Relaxed structures: Pm-3m LaAlO3(110) on Pm-3m CsPbF3(110)

3 cells of LaAlO3(110) on 2 of CsPbF3(110), with [1-11] along [1-10]; the film is strained by +3.9% and +3.9% in the plane and −1.6% along its normal. The learned potential PET-MAD placed the film on the substrate, for up to three pairs of terminations. DFT then relaxed up to 6 Å on each side of the interface, with the rest of the substrate held and the rest of the film rigid, and the same atoms of each slab alone.

The interface (21 Al, 12 Cs, 36 F, 21 La, 63 O and 12 Pb atoms), relaxed in r2SCAN+rVV10:
165
Lattice="0 6.7903 0 -9.603 0 0 0 0 51.2" pbc="T T F"
F -7.203 2.374 6.672
F -2.401 2.374 6.672
Pb -7.207 0.246 7.395
Pb -2.405 0.246 7.395
Cs -4.803 3.562 7.689
Cs -0.001 3.562 7.689
F -9.601 0.367 7.781
F -4.8 0.367 7.781
F -7.217 5.195 9.104
F -2.416 5.195 9.104
F -7.204 1.35 9.316
F -2.403 1.35 9.316
Cs -9.599 0.016 10.837
Cs -4.798 0.016 10.837
Pb -7.195 3.43 10.788
Pb -2.393 3.43 10.788
F -9.585 3.486 10.993
F -4.784 3.486 10.993
F -7.202 1.698 12.474
F -2.401 1.698 12.474
F -7.202 5.093 12.474
F -2.401 5.093 12.474
Pb -7.202 0 14.172
F -4.801 0 14.172
Pb -2.401 0 14.172
F 0 0 14.172
Cs -4.801 3.395 14.172
Cs 0 3.395 14.172
F -7.202 1.698 15.869
F -2.401 1.698 15.869
F -7.202 5.093 15.869
F -2.401 5.093 15.869
Cs -4.801 0 17.567
Cs 0 0 17.567
Pb -7.202 3.395 17.567
F -4.801 3.395 17.567
Pb -2.401 3.395 17.567
F 0 3.395 17.567
F -7.202 1.698 19.265
F -2.401 1.698 19.265
F -7.202 5.093 19.265
F -2.401 5.093 19.265
F -9.551 0.255 20.632
F -4.712 0.238 20.695
Pb -7.206 0.03 20.93
Pb -2.369 0.123 20.947
Cs -9.533 3.409 20.876
Cs -4.862 3.401 20.929
F -2.357 2.047 22.25
F -7.498 5.068 22.576
F -7.241 1.745 22.681
F -2.476 5.328 23.316
Cs -5.004 0.048 23.858
Cs -9.559 0.058 23.986
F -5.038 3.78 23.954
Pb -7.237 3.505 24.615
Pb -2.689 3.603 24.654
F -0.462 4.166 25.419
F -7.141 5.651 25.667
F -4.66 0.297 26.572
O -6.379 2.631 26.555
O -3.097 4.635 26.576
O -9.387 0.25 26.765
La -7.176 0.352 27.618
La -0.787 4.969 27.704
O -2.284 0.297 27.835
Al -3.89 5.913 27.767
Al -0.625 1.34 27.928
O -8.734 2.61 27.949
La -4.059 2.616 27.874
Al -7.066 3.63 27.923
O -5.493 4.801 27.974
O -1.653 2.67 28.776
O -8 5.003 28.785
O -4.705 0.365 29.073
O -6.328 2.598 29.21
O -3.106 4.909 29.162
O -0.021 0.415 29.348
O -7.099 0.264 30.398
La -2.362 0.285 30.392
Al -5.527 1.404 30.425
La -8.698 2.54 30.447
O -3.891 2.579 30.393
Al -2.285 3.706 30.359
O -0.659 4.763 30.385
La -5.479 4.899 30.413
Al -8.708 5.957 30.398
O -1.452 2.478 31.601
O -7.834 4.735 31.598
O -4.677 0.259 31.7
O -9.421 0.184 31.84
O -6.273 2.474 31.787
O -3.051 4.784 31.753
La -7.101 0.291 33.034
O -2.3 0.291 33.034
Al -0.699 1.423 33.034
O -8.701 2.554 33.034
La -3.9 2.554 33.034
Al -7.101 3.686 33.034
O -5.501 4.818 33.034
La -0.699 4.818 33.034
Al -3.9 5.95 33.034
O -9.502 0.291 34.347
O -4.7 0.291 34.347
O -6.301 2.554 34.347
O -1.499 2.554 34.347
O -7.901 4.818 34.347
O -3.1 4.818 34.347
O -7.101 0.291 35.66
La -2.3 0.291 35.66
Al -5.501 1.423 35.66
La -8.701 2.554 35.66
O -3.9 2.554 35.66
Al -2.3 3.686 35.66
La -5.501 4.818 35.66
O -0.699 4.818 35.66
Al -8.701 5.95 35.66
O -9.502 0.291 36.973
O -4.7 0.291 36.973
O -6.301 2.554 36.973
O -1.499 2.554 36.973
O -7.901 4.818 36.973
O -3.1 4.818 36.973
La -7.101 0.291 38.286
O -2.3 0.291 38.286
Al -0.699 1.423 38.286
O -8.701 2.554 38.286
La -3.9 2.554 38.286
Al -7.101 3.686 38.286
O -5.501 4.818 38.286
La -0.699 4.818 38.286
Al -3.9 5.95 38.286
O -9.419 0.178 39.479
O -6.218 2.442 39.479
O -3.017 4.705 39.479
O -4.638 0.206 39.709
O -1.437 2.47 39.709
O -7.838 4.733 39.709
O -7.074 0.254 40.93
La -2.338 0.338 40.901
Al -5.503 1.43 40.923
O -3.873 2.518 40.93
La -8.74 2.601 40.901
Al -2.302 3.693 40.923
O -0.672 4.781 40.93
La -5.539 4.864 40.901
Al -8.704 5.957 40.923
O -9.59 0.421 41.981
O -6.389 2.684 41.981
O -3.188 4.948 41.981
O -4.78 0.407 42.492
O -1.579 2.67 42.492
O -7.981 4.934 42.492
Al -0.622 1.315 43.421
Al -7.024 3.578 43.421
Al -3.823 5.841 43.421
O -2.312 0.307 43.465
O -8.714 2.57 43.465
O -5.513 4.834 43.465
La -7.22 0.461 43.599
La -4.019 2.724 43.599
La -0.818 4.988 43.599
O -9.376 0.112 44.523
O -6.175 2.376 44.523
O -2.974 4.639 44.523

The strained slab of Pm-3m LaAlO3(110) alone (21 Al, 21 La and 63 O atoms), relaxed in r2SCAN+rVV10:
105
Lattice="0 6.7903 0 -9.603 0 0 0 0 32" pbc="T T F"
O -9.365 0.097 7.142
O -6.164 2.361 7.142
O -2.963 4.624 7.142
La -7.2 0.429 8.05
La -3.999 2.693 8.05
La -0.798 4.956 8.05
O -2.315 0.313 8.175
Al -0.611 1.297 8.232
O -8.717 2.576 8.175
Al -7.013 3.56 8.231
O -5.516 4.84 8.175
Al -3.812 5.824 8.232
O -4.776 0.399 9.158
O -1.575 2.662 9.158
O -7.977 4.926 9.158
O -9.59 0.417 9.676
O -6.389 2.681 9.676
O -3.188 4.944 9.676
O -7.072 0.25 10.714
Al -5.5 1.423 10.733
O -3.871 2.513 10.714
Al -2.299 3.686 10.733
O -0.67 4.777 10.714
Al -8.701 5.949 10.733
La -2.327 0.329 10.755
La -8.729 2.593 10.755
La -5.528 4.856 10.755
O -4.634 0.197 11.944
O -1.433 2.461 11.944
O -7.835 4.724 11.944
O -9.419 0.173 12.172
O -6.218 2.437 12.172
O -3.017 4.7 12.172
La -7.098 0.287 13.375
O -2.297 0.287 13.375
Al -0.696 1.419 13.375
O -8.699 2.55 13.375
La -3.897 2.55 13.375
Al -7.098 3.682 13.375
O -5.498 4.814 13.375
La -0.696 4.814 13.375
Al -3.897 5.946 13.375
O -9.499 0.287 14.688
O -4.697 0.287 14.688
O -6.298 2.55 14.688
O -1.496 2.55 14.688
O -7.898 4.814 14.688
O -3.097 4.814 14.688
O -7.098 0.287 16.001
La -2.297 0.287 16.001
Al -5.498 1.419 16.001
La -8.699 2.55 16.001
O -3.897 2.55 16.001
Al -2.297 3.682 16.001
La -5.498 4.814 16.001
O -0.696 4.814 16.001
Al -8.699 5.946 16.001
O -9.499 0.287 17.314
O -4.697 0.287 17.314
O -6.298 2.55 17.314
O -1.496 2.55 17.314
O -7.898 4.814 17.314
O -3.097 4.814 17.314
La -7.098 0.287 18.628
O -2.297 0.287 18.628
Al -0.696 1.419 18.628
O -8.699 2.55 18.628
La -3.897 2.55 18.628
Al -7.098 3.682 18.628
O -5.498 4.814 18.628
La -0.696 4.814 18.628
Al -3.897 5.946 18.628
O -9.416 0.174 19.821
O -6.215 2.438 19.821
O -3.014 4.701 19.821
O -4.635 0.202 20.05
O -1.434 2.465 20.05
O -7.836 4.729 20.05
La -2.335 0.333 21.243
La -8.737 2.597 21.243
La -5.536 4.86 21.243
O -7.072 0.25 21.272
Al -5.5 1.426 21.265
O -3.87 2.514 21.272
Al -2.3 3.689 21.265
O -0.669 4.777 21.272
Al -8.701 5.952 21.265
O -9.587 0.416 22.323
O -6.386 2.68 22.323
O -3.185 4.943 22.323
O -4.777 0.403 22.833
O -1.576 2.666 22.833
O -7.978 4.929 22.833
O -2.309 0.302 23.807
Al -0.619 1.31 23.763
O -8.711 2.566 23.807
Al -7.021 3.574 23.763
O -5.51 4.829 23.807
Al -3.82 5.837 23.763
La -7.217 0.457 23.941
La -4.016 2.72 23.941
La -0.815 4.984 23.941
O -9.373 0.108 24.864
O -6.172 2.371 24.864
O -2.971 4.635 24.864
